Relaxed crystal structures

NiCu3 (Pm-3m), relaxed in BEEF-vdW:
{"group": "Pm-3m", "cell": {"a": 3.632}, "sites": [["Ni", "1a", 0, 0, 0], ["Cu", "3c", 0, 0.5, 0.5]]}
